Relaxed structures from a DFT study of Fe on S's site in free-standing monolayer 2H-WS2

They can include metastable forms and reference structures, such as a clean host or a free molecule. Learned potentials proposed many of the starting structures, and made any amorphous part.

A slab (FeS71W36, charge -1, net moment 3 μB), relaxed in r2SCAN+rVV10:
108
Lattice="19.0199 0 0 -9.5099 16.4717 0 0 0 19" pbc="T T F"
S 0.001 1.841 7.814
S 3.227 1.815 7.84
S 15.794 1.814 7.841
S 6.36 1.829 7.917
S 9.51 1.83 7.934
S 12.661 1.829 7.918
S -1.592 4.595 7.866
S 1.593 4.597 7.865
S 4.768 4.583 7.917
S 7.931 4.581 7.94
S 11.09 4.58 7.94
S 14.254 4.582 7.918
S -3.177 7.323 7.93
S 0 7.324 7.919
S 3.178 7.324 7.929
S 6.346 7.329 7.946
S 12.675 7.329 7.946
S -4.76 10.067 7.947
S -1.586 10.062 7.938
S 1.587 10.062 7.938
S 4.76 10.067 7.947
S -6.345 12.813 7.936
S -3.166 12.8 7.934
S 0 12.801 7.935
S 3.166 12.8 7.934
S 6.345 12.813 7.936
S 9.51 12.822 7.938
S -4.727 15.539 7.9
S -1.576 15.547 7.926
S 1.576 15.547 7.926
S 4.728 15.539 7.899
S -7.915 15.555 7.878
S 7.915 15.555 7.878
S 9.511 7.33 7.953
S 7.928 10.075 7.953
S 11.092 10.075 7.953
W 3.191 0.01 9.436
W 15.829 0.009 9.436
W -0.001 0.07 9.415
W 1.621 2.705 9.359
W 17.4 2.702 9.361
W 0.001 5.464 9.444
W 4.757 2.736 9.46
W 7.927 2.743 9.495
W 11.094 2.743 9.496
W 14.264 2.735 9.461
W 3.166 5.477 9.467
W 6.341 5.49 9.497
W 9.511 5.493 9.508
W 12.68 5.49 9.497
W 15.856 5.476 9.468
W -4.752 8.233 9.506
W -1.584 8.226 9.491
W 1.585 8.226 9.491
W 4.753 8.233 9.505
W 7.925 8.243 9.515
W 11.096 8.243 9.515
W -6.34 10.992 9.51
W -3.168 10.977 9.504
W 0 10.973 9.5
W 3.169 10.977 9.503
W 6.341 10.992 9.51
W 9.51 10.999 9.512
W -4.751 13.729 9.487
W -1.583 13.721 9.495
W 1.584 13.721 9.495
W 4.752 13.728 9.487
W -7.927 13.757 9.484
W 7.928 13.757 9.484
W -3.163 16.468 9.478
W 0 16.467 9.493
W 3.164 16.467 9.478
S 3.121 1.817 11.004
S 6.327 1.825 11.043
S 12.694 1.825 11.043
S 15.9 1.816 11.005
S -1.555 4.482 10.989
S 1.557 4.483 10.989
S 4.742 4.558 11.036
S 14.279 4.558 11.036
S 0.001 7.279 11.033
S -4.762 15.568 11.031
S 4.762 15.567 11.031
S -7.942 15.655 11.007
S 7.942 15.655 11.007
S 9.51 1.825 11.057
S 7.921 4.571 11.063
S 11.1 4.571 11.063
S -3.158 7.293 11.052
S 3.159 7.293 11.052
S 6.336 7.316 11.068
S 9.51 7.323 11.075
S 12.685 7.316 11.068
S -4.753 10.066 11.068
S -1.583 10.052 11.061
S 1.583 10.052 11.061
S 4.754 10.066 11.068
S 7.925 10.08 11.075
S 11.095 10.08 11.075
S -6.346 12.841 11.056
S -3.171 12.814 11.058
S 0 12.807 11.06
S 3.172 12.813 11.058
S 6.347 12.841 11.056
S 9.51 12.853 11.057
S -1.588 15.555 11.052
S 1.588 15.555 11.052
Fe 0 1.869 11.186

A slab (FeS71W36, charge -1, net moment 5 μB), relaxed in r2SCAN+rVV10:
108
Lattice="19.0199 0 0 -9.5099 16.4717 0 0 0 19" pbc="T T F"
S 0 1.83 7.829
S 3.205 1.814 7.849
S 15.817 1.814 7.849
S -1.588 4.612 7.849
S 1.589 4.612 7.849
S -7.894 15.535 7.85
S 7.895 15.535 7.849
S 6.35 1.83 7.911
S 9.511 1.831 7.925
S 12.672 1.831 7.911
S 4.761 4.578 7.908
S 7.928 4.576 7.927
S 11.094 4.576 7.927
S 14.26 4.578 7.909
S -3.174 7.328 7.912
S 0 7.341 7.898
S 3.176 7.328 7.911
S 6.342 7.322 7.927
S 9.511 7.321 7.932
S 12.679 7.322 7.927
S -4.755 10.065 7.925
S -1.586 10.072 7.918
S 1.587 10.072 7.918
S 4.756 10.065 7.925
S 7.925 10.064 7.927
S 11.096 10.064 7.927
S -6.336 12.803 7.911
S -3.164 12.807 7.918
S 0.001 12.811 7.921
S 3.165 12.807 7.918
S 6.336 12.803 7.911
S 9.511 12.805 7.908
S -4.736 15.546 7.898
S 4.738 15.546 7.898
S -1.578 15.554 7.918
S 1.579 15.554 7.918
W 3.168 0.001 9.431
W 15.853 0.001 9.43
W 1.599 2.752 9.366
W 17.423 2.753 9.367
W 0 5.487 9.431
W 9.51 16.456 9.367
W 6.343 -0.002 9.472
W 12.679 -0.001 9.472
W 4.747 2.736 9.456
W 7.923 2.743 9.486
W 11.098 2.743 9.486
W 14.275 2.737 9.456
W -3.158 5.487 9.456
W 3.159 5.487 9.456
W 6.337 5.488 9.482
W 9.511 5.489 9.492
W 12.684 5.488 9.483
W -4.751 8.234 9.486
W -1.584 8.238 9.472
W 1.586 8.238 9.472
W 4.753 8.234 9.486
W 7.925 8.236 9.492
W 11.097 8.236 9.492
W -6.339 10.984 9.486
W -3.168 10.982 9.485
W 0.001 10.981 9.483
W 3.169 10.981 9.484
W 6.34 10.984 9.485
W 9.511 10.985 9.483
W -7.922 13.738 9.456
W -4.752 13.725 9.472
W -1.584 13.726 9.483
W 1.585 13.726 9.482
W 4.753 13.725 9.472
W 7.923 13.738 9.456
W 0.001 16.47 9.484
S 3.108 1.824 10.995
S 6.322 1.827 11.035
S 9.511 1.828 11.048
S 12.7 1.827 11.035
S 15.914 1.824 10.995
S -1.548 4.523 10.995
S 1.549 4.523 10.994
S 4.736 4.564 11.024
S 7.919 4.572 11.049
S 11.102 4.572 11.049
S 14.285 4.564 11.024
S -3.157 7.305 11.035
S 0.001 7.302 11.017
S 3.159 7.305 11.035
S 6.334 7.316 11.049
S 12.687 7.316 11.049
S -4.753 10.067 11.048
S -1.583 10.061 11.043
S 1.584 10.061 11.043
S 4.754 10.066 11.047
S 7.926 10.073 11.049
S 11.095 10.073 11.049
S -6.347 12.829 11.035
S -3.173 12.815 11.043
S 0.001 12.811 11.045
S 3.174 12.815 11.043
S 6.348 12.829 11.035
S 9.51 12.834 11.024
S -7.951 15.615 10.995
S -4.77 15.566 11.017
S -1.589 15.557 11.043
S 1.591 15.557 11.043
S 4.772 15.566 11.017
S 7.952 15.614 10.995
S 9.511 7.321 11.054
Fe 0 1.83 11.171

A slab (FeS71W36, charge -1, net moment 1 μB), relaxed in r2SCAN+rVV10:
108
Lattice="19.0199 0 0 -9.5099 16.4717 0 0 0 19" pbc="T T F"
S -0.001 1.831 7.866
S 3.208 1.819 7.885
S 15.815 1.821 7.888
S -1.592 4.597 7.9
S 1.591 4.599 7.898
S -7.91 15.546 7.907
S -4.736 15.544 7.941
S 4.737 15.545 7.942
S 7.91 15.545 7.907
S 6.352 1.829 7.954
S 9.51 1.829 7.968
S 12.669 1.829 7.954
S 4.763 4.58 7.951
S 7.928 4.577 7.97
S 11.092 4.577 7.97
S 14.257 4.58 7.951
S -3.174 7.327 7.959
S 0 7.328 7.953
S 3.174 7.327 7.959
S 6.342 7.325 7.972
S 9.51 7.324 7.977
S 12.678 7.325 7.972
S -4.756 10.067 7.974
S -1.585 10.066 7.969
S 1.585 10.066 7.969
S 4.756 10.067 7.974
S 7.925 10.068 7.975
S 11.095 10.068 7.975
S -6.339 12.808 7.961
S -3.165 12.805 7.967
S 0 12.806 7.97
S 3.166 12.805 7.967
S 6.338 12.808 7.961
S 9.51 12.811 7.959
S -1.579 15.551 7.963
S 1.58 15.551 7.964
W 0 0.032 9.45
W 1.601 2.73 9.415
W 17.422 2.732 9.421
W 3.176 0.005 9.477
W 15.846 0.005 9.478
W 4.752 2.74 9.499
W 7.924 2.743 9.528
W 11.097 2.743 9.528
W 14.268 2.74 9.5
W -3.166 5.484 9.503
W 0 5.472 9.482
W 3.165 5.484 9.503
W 6.339 5.49 9.527
W 9.51 5.49 9.535
W 12.681 5.49 9.527
W -4.752 8.234 9.533
W -1.585 8.23 9.523
W 1.585 8.23 9.523
W 4.752 8.234 9.533
W 7.924 8.239 9.538
W 11.096 8.239 9.538
W -6.34 10.987 9.534
W -3.168 10.979 9.534
W 0 10.977 9.533
W 3.169 10.979 9.534
W 6.34 10.987 9.534
W 9.51 10.989 9.533
W -7.925 13.741 9.509
W -4.753 13.727 9.52
W -1.584 13.724 9.53
W 1.585 13.724 9.53
W 4.754 13.727 9.52
W 7.925 13.74 9.509
W -3.168 16.47 9.516
W 0 16.469 9.529
W 3.169 16.47 9.517
S 3.114 1.825 11.039
S 15.906 1.826 11.04
S -1.56 4.511 11.037
S 1.559 4.509 11.035
S -7.949 15.626 11.042
S 7.951 15.624 11.041
Fe 0.01 1.847 11.134
S 6.324 1.828 11.079
S 9.51 1.828 11.091
S 12.697 1.828 11.079
S 4.742 4.564 11.071
S 7.92 4.572 11.093
S 11.1 4.572 11.093
S 14.278 4.564 11.071
S -3.161 7.301 11.084
S 0 7.29 11.069
S 3.161 7.3 11.084
S 6.336 7.317 11.095
S 9.51 7.321 11.099
S 12.685 7.317 11.095
S -4.754 10.066 11.096
S -1.584 10.056 11.093
S 1.584 10.056 11.093
S 4.754 10.066 11.096
S 7.926 10.074 11.098
S 11.095 10.075 11.098
S -6.348 12.832 11.085
S -3.173 12.814 11.091
S 0 12.809 11.094
S 3.174 12.814 11.091
S 6.348 12.831 11.085
S 9.51 12.837 11.079
S -4.768 15.567 11.067
S -1.59 15.558 11.089
S 1.59 15.558 11.089
S 4.769 15.567 11.068

A slab (FeS71W36, charge -1, net moment 5 μB), relaxed in HSE06:
108
Lattice="18.9535 0 0 -9.4768 16.4142 0 0 0 19" pbc="T T F"
S 0 1.824 7.809
S 3.193 1.809 7.823
S 15.762 1.809 7.825
S -1.584 4.595 7.824
S 1.583 4.596 7.823
S -7.868 15.481 7.824
S 7.868 15.48 7.824
S 6.327 1.824 7.883
S 9.477 1.824 7.896
S 12.627 1.824 7.883
S 4.744 4.563 7.88
S 7.899 4.56 7.897
S 11.054 4.56 7.897
S 14.21 4.563 7.881
S -3.163 7.302 7.883
S 0 7.313 7.872
S 3.164 7.303 7.882
S 6.32 7.297 7.897
S 9.477 7.295 7.902
S 12.634 7.297 7.897
S -4.739 10.03 7.896
S -1.58 10.037 7.889
S 1.58 10.037 7.889
S 4.739 10.031 7.896
S 7.897 10.029 7.897
S 11.057 10.029 7.897
S -6.314 12.759 7.883
S -3.154 12.763 7.889
S 0 12.767 7.893
S 3.154 12.763 7.889
S 6.314 12.759 7.883
S 9.477 12.76 7.88
S -4.723 15.493 7.872
S -1.574 15.5 7.889
S 1.574 15.5 7.889
S 4.723 15.493 7.872
W 1.595 2.744 9.337
W 17.36 2.744 9.34
W 9.476 16.397 9.338
W 3.155 0.003 9.401
W 6.32 -0.001 9.439
W 12.634 -0.001 9.439
W 15.799 0.002 9.401
W 4.731 2.729 9.424
W 14.222 2.729 9.424
W -3.15 5.469 9.424
W 0 5.466 9.401
W 3.149 5.469 9.423
W 6.315 5.47 9.449
W 12.638 5.47 9.449
W -1.58 8.209 9.439
W 1.58 8.209 9.439
W 0 10.943 9.449
W 9.477 10.946 9.449
W -7.895 13.688 9.424
W -4.737 13.677 9.44
W -1.579 13.678 9.45
W 1.579 13.678 9.449
W 4.737 13.677 9.439
W 7.895 13.688 9.424
W 9.477 -0.002 9.451
W 7.895 2.734 9.452
W 11.059 2.734 9.452
W 9.477 5.47 9.457
W -4.736 8.206 9.452
W 4.736 8.206 9.452
W 7.896 8.208 9.457
W 11.057 8.207 9.458
W -6.317 10.945 9.452
W -3.158 10.943 9.451
W 3.158 10.944 9.451
W 6.318 10.945 9.452
S 3.102 1.82 10.96
S 6.3 1.822 10.998
S 9.477 1.822 11.009
S 12.653 1.822 10.998
S 15.852 1.82 10.96
S -1.548 4.512 10.961
S 1.548 4.512 10.959
S 4.721 4.55 10.987
S 14.233 4.549 10.988
S 7.891 4.557 11.011
S 11.062 4.556 11.011
S -3.148 7.281 10.998
S 0 7.276 10.98
S 3.149 7.281 10.997
S 6.313 7.291 11.01
S 9.477 7.295 11.015
S 12.641 7.291 11.011
S -4.737 10.031 11.009
S -1.578 10.026 11.006
S 1.578 10.026 11.006
S 4.737 10.032 11.009
S 7.898 10.037 11.011
S 11.056 10.037 11.011
S -6.325 12.783 10.998
S -3.162 12.77 11.006
S 0 12.766 11.008
S 3.162 12.77 11.006
S 6.325 12.783 10.998
S 9.477 12.787 10.988
S -4.755 15.512 10.98
S -1.584 15.503 11.006
S 1.584 15.503 11.006
S 4.755 15.512 10.98
S -7.923 15.554 10.96
S 7.922 15.553 10.96
Fe 0.006 1.823 11.191

A slab (FeS71W36, charge -1, net moment 3 μB), relaxed in HSE06:
108
Lattice="18.9535 0 0 -9.4768 16.4142 0 0 0 19" pbc="T T F"
S -0.004 1.829 7.789
S 3.216 1.802 7.796
S 15.747 1.81 7.808
S -1.591 4.583 7.819
S 1.582 4.586 7.814
S -7.885 15.494 7.827
S 7.886 15.5 7.831
S 6.336 1.822 7.869
S 9.477 1.823 7.884
S 12.62 1.822 7.871
S 4.746 4.565 7.869
S 7.9 4.562 7.888
S 11.05 4.562 7.887
S 14.202 4.565 7.867
S -3.167 7.3 7.873
S -0.001 7.302 7.865
S 3.165 7.296 7.878
S 6.32 7.3 7.893
S 9.474 7.301 7.897
S 12.63 7.301 7.889
S -4.742 10.032 7.889
S -1.58 10.03 7.882
S 1.582 10.03 7.885
S 4.742 10.031 7.895
S 7.897 10.036 7.897
S 11.052 10.036 7.894
S -6.319 12.764 7.878
S -3.153 12.758 7.88
S 0.002 12.76 7.884
S 3.157 12.759 7.885
S 6.322 12.768 7.885
S 9.474 12.772 7.883
S -4.716 15.487 7.855
S -1.57 15.494 7.876
S 1.574 15.495 7.879
S 4.72 15.49 7.861
W 1.619 2.706 9.308
W 17.343 2.712 9.326
W 0.006 0.037 9.358
W 3.17 0.006 9.384
W 15.785 0.012 9.393
W 4.74 2.726 9.409
W 7.898 2.733 9.44
W 11.055 2.734 9.441
W 14.213 2.729 9.412
W -0.006 5.452 9.389
W 3.15 5.458 9.414
W 6.316 5.47 9.441
W 9.475 5.473 9.449
W 12.633 5.471 9.439
W 15.795 5.464 9.411
W -4.738 8.206 9.443
W -1.58 8.201 9.431
W 1.578 8.2 9.433
W 4.735 8.204 9.448
W -6.319 10.95 9.446
W -3.157 10.94 9.443
W 0 10.937 9.442
W 3.158 10.94 9.447
W -7.897 13.697 9.425
W -4.735 13.677 9.429
W -1.577 13.674 9.439
W 1.579 13.675 9.441
W 4.737 13.68 9.436
W 7.901 13.703 9.43
W -3.152 16.41 9.425
W 0.001 16.41 9.439
W 3.155 16.412 9.429
W 7.896 8.212 9.455
W 11.055 8.212 9.452
W 6.319 10.951 9.452
W 9.476 10.955 9.45
S 3.114 1.81 10.947
S -1.561 4.492 10.937
S 1.543 4.475 10.935
S -7.911 15.57 10.95
S 6.305 1.818 10.985
S 9.477 1.82 10.998
S 12.648 1.821 10.987
S 15.84 1.818 10.954
S 4.723 4.544 10.978
S 14.225 4.549 10.977
S 7.892 4.555 11.002
S 11.059 4.557 11.001
S -3.151 7.275 10.988
S -0.003 7.261 10.971
S 3.146 7.27 10.991
S 6.312 7.29 11.006
S 9.476 7.297 11.01
S 12.639 7.292 11.003
S -4.737 10.031 11.002
S -1.579 10.019 10.997
S 1.577 10.019 10.999
S 4.737 10.031 11.006
S 7.898 10.041 11.01
S 11.056 10.041 11.007
S -6.323 12.788 10.992
S -3.16 12.767 10.996
S 0 12.762 10.999
S 3.161 12.769 11
S 6.326 12.791 10.997
S 9.478 12.797 10.992
S -4.748 15.511 10.969
S -1.582 15.501 10.993
S 1.583 15.502 10.995
S 4.749 15.514 10.976
S 7.921 15.585 10.957
Fe 0.038 1.898 11.211

A slab (FeS71W36, charge -1, net moment 3 μB), relaxed in HSE06:
108
Lattice="18.9535 0 0 -9.4768 16.4142 0 0 0 19" pbc="T T F"
S 0.001 1.824 7.792
S 3.19 1.811 7.819
S 15.746 1.805 7.799
S -1.587 4.608 7.801
S 1.585 4.572 7.827
S -7.872 15.485 7.821
S 7.89 15.493 7.828
S 6.325 1.823 7.879
S 9.474 1.824 7.888
S 12.621 1.824 7.87
S 4.743 4.559 7.877
S 7.897 4.56 7.893
S 11.05 4.561 7.889
S 14.203 4.566 7.864
S -3.166 7.307 7.871
S 0.002 7.309 7.862
S 3.164 7.295 7.879
S 6.319 7.295 7.894
S 9.475 7.297 7.897
S 12.631 7.301 7.889
S -4.74 10.033 7.889
S -1.578 10.036 7.881
S 1.583 10.033 7.884
S 4.741 10.029 7.892
S 7.898 10.031 7.895
S 11.056 10.032 7.893
S -6.315 12.762 7.88
S -3.152 12.761 7.882
S 0.003 12.764 7.885
S 3.158 12.761 7.883
S 6.32 12.763 7.879
S 9.479 12.765 7.878
S -4.716 15.489 7.86
S -1.572 15.498 7.882
S 1.575 15.498 7.88
S 4.726 15.492 7.861
W 0.028 0.017 9.349
W 1.585 2.702 9.346
W 17.344 2.749 9.296
W 12.636 0 9.428
W 15.799 0.011 9.386
W 4.73 2.726 9.422
W 7.895 2.733 9.447
W 11.057 2.734 9.443
W 14.218 2.732 9.406
W -3.154 5.469 9.407
W -0.006 5.46 9.387
W 3.151 5.46 9.421
W 6.314 5.468 9.446
W 12.635 5.472 9.439
W -4.737 8.207 9.444
W -1.579 8.206 9.429
W 1.58 8.204 9.433
W 4.735 8.204 9.448
W -6.317 10.947 9.447
W -3.156 10.942 9.444
W 0.002 10.941 9.442
W 3.16 10.942 9.446
W 6.319 10.948 9.448
W 9.478 10.949 9.447
W -7.894 13.693 9.424
W -4.734 13.677 9.433
W -1.576 13.676 9.442
W 1.582 13.677 9.442
W 4.74 13.68 9.433
W 7.902 13.693 9.422
W -6.31 16.411 9.394
W -3.155 16.411 9.433
W 0.002 16.412 9.443
W 9.475 5.471 9.452
W 7.896 8.209 9.454
W 11.056 8.21 9.452
S 15.858 1.828 10.938
S -1.551 4.498 10.937
S 1.544 4.496 10.943
S 7.931 15.567 10.944
S 3.102 1.804 10.961
S 6.301 1.819 10.993
S 9.478 1.821 11.002
S 12.655 1.823 10.985
S 4.72 4.546 10.987
S 14.231 4.55 10.973
S 7.892 4.555 11.006
S 11.062 4.557 11.002
S -3.148 7.277 10.986
S -0.002 7.268 10.97
S 3.147 7.276 10.993
S 6.312 7.291 11.007
S 9.477 7.296 11.011
S 12.641 7.291 11.003
S -4.735 10.031 11.003
S -1.577 10.022 10.997
S 1.579 10.023 10.999
S 4.738 10.031 11.005
S 7.898 10.039 11.008
S 11.057 10.039 11.007
S -6.322 12.785 10.993
S -3.159 12.768 10.998
S 0.003 12.765 11
S 3.165 12.771 10.999
S 6.328 12.787 10.993
S 9.479 12.791 10.988
S -4.747 15.508 10.978
S -1.581 15.502 10.998
S 1.588 15.504 10.996
S 4.759 15.517 10.97
S -7.909 15.565 10.961
Fe -0.068 1.866 11.208

A slab (FeS71W36, charge -2, net moment 4 μB), relaxed in r2SCAN+rVV10:
108
Lattice="19.0199 0 0 -9.5099 16.4717 0 0 0 19" pbc="T T F"
S 0.002 1.833 7.84
S 3.209 1.813 7.861
S 6.351 1.831 7.93
S 9.511 1.831 7.945
S 12.672 1.831 7.93
S 15.815 1.813 7.862
S -1.588 4.615 7.866
S 1.589 4.615 7.865
S 4.761 4.579 7.927
S 7.928 4.576 7.949
S 11.094 4.576 7.95
S 14.261 4.579 7.928
S -3.174 7.33 7.931
S 0.001 7.343 7.914
S 3.176 7.33 7.93
S 6.343 7.323 7.949
S 12.679 7.323 7.95
S -4.756 10.066 7.946
S -1.585 10.073 7.937
S 1.586 10.072 7.936
S 4.757 10.066 7.945
S -6.336 12.804 7.931
S -3.162 12.805 7.936
S 0 12.81 7.938
S 3.163 12.805 7.935
S 6.337 12.803 7.93
S 9.511 12.807 7.928
S -7.894 15.538 7.868
S -4.727 15.541 7.904
S 4.728 15.541 7.903
S 7.893 15.534 7.865
S -1.576 15.553 7.935
S 1.578 15.552 7.934
S 9.511 7.321 7.956
S 7.926 10.065 7.95
S 11.096 10.065 7.951
W 19.016 0.001 9.387
W 1.603 2.75 9.378
W 17.423 2.75 9.38
W 0 5.49 9.446
W -6.326 16.467 9.443
W 6.328 16.462 9.442
W 4.745 2.733 9.471
W 7.924 2.742 9.505
W 11.099 2.742 9.505
W 14.278 2.733 9.472
W -3.155 5.488 9.472
W 3.157 5.489 9.471
W 6.335 5.487 9.502
W 9.511 5.489 9.515
W 12.687 5.487 9.503
W -4.751 8.236 9.507
W -1.583 8.239 9.49
W 1.584 8.239 9.489
W 4.752 8.236 9.506
W 7.924 8.237 9.515
W 11.097 8.237 9.515
W -6.337 10.986 9.507
W -3.167 10.981 9.503
W 0.001 10.982 9.5
W 3.168 10.981 9.503
W 6.339 10.985 9.506
W 9.511 10.988 9.503
W -7.92 13.744 9.472
W -4.749 13.727 9.487
W -1.583 13.725 9.499
W 1.584 13.725 9.499
W 4.749 13.727 9.486
W 7.92 13.743 9.471
W -3.167 16.466 9.487
W 0.001 16.468 9.502
W 3.168 16.466 9.486
S 3.097 1.819 11.006
S 15.926 1.816 11.005
S -1.544 4.514 11.006
S 1.547 4.514 11.005
S 4.731 4.56 11.039
S 14.291 4.56 11.04
S 0.001 7.301 11.034
S 9.51 12.844 11.04
S -7.953 15.635 11.002
S -4.765 15.563 11.035
S 4.766 15.563 11.034
S 7.952 15.631 11.003
S 6.319 1.824 11.051
S 9.511 1.826 11.066
S 12.703 1.824 11.051
S 7.917 4.571 11.069
S 11.105 4.57 11.069
S -3.155 7.305 11.053
S 3.156 7.305 11.053
S 6.333 7.316 11.069
S 9.511 7.321 11.077
S 12.689 7.315 11.07
S -4.751 10.068 11.068
S -1.582 10.061 11.061
S 1.584 10.061 11.061
S 4.752 10.068 11.067
S 7.926 10.077 11.07
S 11.095 10.077 11.07
S -6.346 12.835 11.052
S -3.172 12.815 11.06
S 0.001 12.811 11.063
S 3.173 12.815 11.059
S 6.346 12.834 11.052
S -1.589 15.557 11.06
S 1.59 15.556 11.059
Fe 0.004 1.82 11.16

A slab (FeS71W36, charge -2, net moment 2 μB), relaxed in r2SCAN+rVV10:
108
Lattice="19.0199 0 0 -9.5099 16.4717 0 0 0 19" pbc="T T F"
S 0.005 1.842 7.828
S 3.234 1.812 7.847
S 6.363 1.829 7.932
S 12.661 1.83 7.935
S 15.792 1.81 7.853
S -1.59 4.586 7.884
S 1.598 4.609 7.868
S 4.772 4.586 7.928
S 14.259 4.583 7.939
S 0 7.325 7.935
S 3.179 7.33 7.941
S 3.162 12.799 7.95
S -4.732 15.541 7.921
S -1.579 15.547 7.945
S 1.573 15.546 7.943
S 4.721 15.535 7.912
S -7.921 15.561 7.899
S 7.909 15.552 7.89
S 9.512 1.83 7.951
S 7.934 4.582 7.956
S 11.094 4.58 7.96
S -3.175 7.32 7.95
S 6.349 7.33 7.962
S 9.514 7.33 7.972
S 12.677 7.328 7.968
S -4.761 10.067 7.969
S -1.589 10.062 7.958
S 1.585 10.062 7.954
S 4.761 10.069 7.963
S 7.93 10.075 7.971
S 11.094 10.074 7.974
S -6.347 12.815 7.957
S -3.168 12.8 7.956
S -0.003 12.802 7.954
S 6.345 12.811 7.951
S 9.512 12.823 7.959
W 15.822 0.002 9.448
W -0.025 0.071 9.431
W 1.637 2.727 9.356
W 17.4 2.684 9.378
W 3.185 0.016 9.451
W 6.344 -0.001 9.494
W 4.759 2.738 9.468
W 7.927 2.744 9.509
W 11.095 2.742 9.511
W 14.267 2.731 9.476
W -3.156 5.473 9.485
W 0.008 5.462 9.456
W 3.168 5.483 9.474
W 6.341 5.49 9.508
W 9.513 5.494 9.524
W 12.684 5.488 9.515
W -4.751 8.231 9.525
W -1.583 8.224 9.508
W 1.585 8.226 9.504
W 4.754 8.235 9.518
W 7.928 8.242 9.53
W 11.097 8.242 9.533
W -6.342 10.993 9.529
W -3.17 10.977 9.522
W -0.001 10.973 9.516
W 3.167 10.976 9.517
W 6.342 10.992 9.524
W 9.511 10.998 9.529
W -4.754 13.73 9.506
W -1.586 13.722 9.512
W 1.582 13.721 9.509
W 4.749 13.726 9.499
W -7.927 13.763 9.502
W 7.922 13.759 9.499
W -0.002 16.467 9.508
W 3.162 16.467 9.491
S 3.121 1.828 11.01
S 15.897 1.804 11.017
S -1.543 4.469 11.001
S 1.564 4.487 10.999
S 4.742 4.561 11.041
S 14.286 4.555 11.05
S 0.003 7.277 11.044
S -4.767 15.574 11.043
S 4.757 15.564 11.041
S -7.955 15.664 11.017
S 7.93 15.652 11.022
S 6.325 1.828 11.054
S 9.51 1.826 11.07
S 12.694 1.823 11.055
S 7.919 4.572 11.074
S 11.103 4.569 11.077
S -3.154 7.289 11.068
S 3.161 7.295 11.061
S 6.336 7.315 11.078
S 9.511 7.323 11.09
S 12.686 7.314 11.084
S 1.583 10.05 11.073
S -4.753 10.067 11.085
S -1.583 10.051 11.076
S 4.754 10.067 11.079
S 7.925 10.08 11.088
S 11.094 10.08 11.091
S -6.349 12.844 11.073
S -3.173 12.814 11.074
S 0 12.808 11.073
S 3.17 12.812 11.069
S 6.344 12.84 11.068
S 9.508 12.857 11.068
S -1.591 15.558 11.066
S 1.587 15.555 11.064
Fe 0.012 1.902 11.172

A slab (FeS71W36, charge -2, net moment 6 μB), relaxed in r2SCAN+rVV10:
108
Lattice="19.0199 0 0 -9.5099 16.4717 0 0 0 19" pbc="T T F"
S -0.001 1.83 7.755
S 3.199 1.816 7.793
S 15.824 1.816 7.796
S -1.586 4.606 7.795
S 1.587 4.606 7.794
S 0 7.338 7.848
S -7.898 15.54 7.794
S -4.739 15.547 7.848
S 4.741 15.548 7.847
S 7.899 15.54 7.796
S 6.348 1.83 7.86
S 9.51 1.829 7.874
S 12.674 1.83 7.862
S 4.757 4.577 7.857
S 7.926 4.575 7.876
S 11.093 4.575 7.875
S 14.262 4.576 7.854
S -3.173 7.327 7.859
S 3.174 7.327 7.861
S 6.34 7.322 7.876
S 9.51 7.32 7.88
S 12.679 7.321 7.875
S -4.755 10.066 7.873
S -1.585 10.072 7.868
S 1.585 10.072 7.869
S 4.754 10.066 7.874
S 7.923 10.065 7.876
S 11.095 10.065 7.875
S -6.336 12.805 7.859
S -3.164 12.808 7.868
S 0.001 12.811 7.871
S 3.165 12.808 7.869
S 6.337 12.805 7.862
S 9.509 12.809 7.855
S -1.579 15.553 7.869
S 1.581 15.553 7.869
W 0.002 0.008 9.311
W -1.577 2.743 9.313
W 1.579 2.74 9.308
W 3.158 0.008 9.378
W 6.34 -0.001 9.42
W 15.861 0.006 9.38
W 4.741 2.732 9.401
W 7.923 2.741 9.434
W 11.096 2.742 9.434
W 14.283 2.735 9.4
W -3.154 5.482 9.399
W 0.001 5.476 9.378
W 3.151 5.483 9.401
W 6.336 5.489 9.43
W 9.51 5.489 9.44
W 12.685 5.486 9.429
W -4.751 8.235 9.433
W -1.584 8.236 9.42
W 1.584 8.236 9.421
W 4.751 8.237 9.434
W 7.924 8.236 9.44
W 11.096 8.236 9.439
W -6.339 10.985 9.433
W -3.168 10.982 9.433
W -0.001 10.982 9.433
W 3.168 10.982 9.435
W 6.337 10.983 9.434
W 9.508 10.987 9.429
W -7.923 13.744 9.399
W -4.754 13.726 9.419
W -1.583 13.725 9.433
W 1.585 13.726 9.434
W 4.754 13.728 9.421
W 7.925 13.747 9.401
W 0.001 16.469 9.434
W 3.171 16.47 9.42
S 3.086 1.827 10.943
S 15.933 1.829 10.943
S -1.542 4.506 10.944
S 1.541 4.503 10.941
S -7.964 15.629 10.943
S 7.966 15.63 10.942
S 6.316 1.828 10.982
S 9.51 1.827 10.997
S 12.706 1.829 10.981
S 4.729 4.56 10.97
S 7.917 4.572 10.996
S 11.103 4.572 10.996
S 14.291 4.561 10.97
S -3.156 7.3 10.98
S 0 7.293 10.964
S 3.156 7.301 10.982
S 6.333 7.315 10.996
S 9.511 7.321 11.002
S 12.688 7.315 10.995
S -4.753 10.067 10.995
S -1.584 10.059 10.992
S 1.583 10.059 10.992
S 4.752 10.067 10.998
S 7.926 10.075 10.996
S 11.094 10.075 10.995
S -6.351 12.833 10.981
S -3.175 12.816 10.992
S 0.001 12.811 10.998
S 3.175 12.816 10.993
S 6.351 12.833 10.981
S 9.511 12.841 10.97
S -4.779 15.57 10.963
S -1.591 15.558 10.992
S 1.592 15.559 10.993
S 4.779 15.57 10.966
Fe 0.008 1.831 11.245
